Relaxed crystal structures

Cu3AsSe4 (Pmn21), relaxed in r2SCAN+rVV10:
{"group": "Pmn2_1", "cell": {"a": 7.778, "b": 6.732, "c": 6.434}, "sites": [["Cu", "2a", 0, 0.1603, 0], ["Cu", "4b", 0.2484, 0.3274, 0.4928], ["As", "2a", 0, 0.8319, 0.4987], ["Se", "2a", 0, 0.1673, 0.6285], ["Se", "2a", 0, 0.8263, 0.1214], ["Se", "4b", 0.2541, 0.6594, 0.6238]]}

Cu3AsSe4 (Pmn21), relaxed in r2SCANh:
{"group": "Pmn2_1", "cell": {"a": 7.795, "b": 6.757, "c": 6.452}, "sites": [["Cu", "2a", 0, 0.1572, 0], ["Cu", "4b", 0.2479, 0.3264, 0.4913], ["As", "2a", 0, 0.8304, 0.4982], ["Se", "2a", 0, 0.1598, 0.6262], ["Se", "2a", 0, 0.8237, 0.128], ["Se", "4b", 0.2496, 0.6611, 0.6209]]}
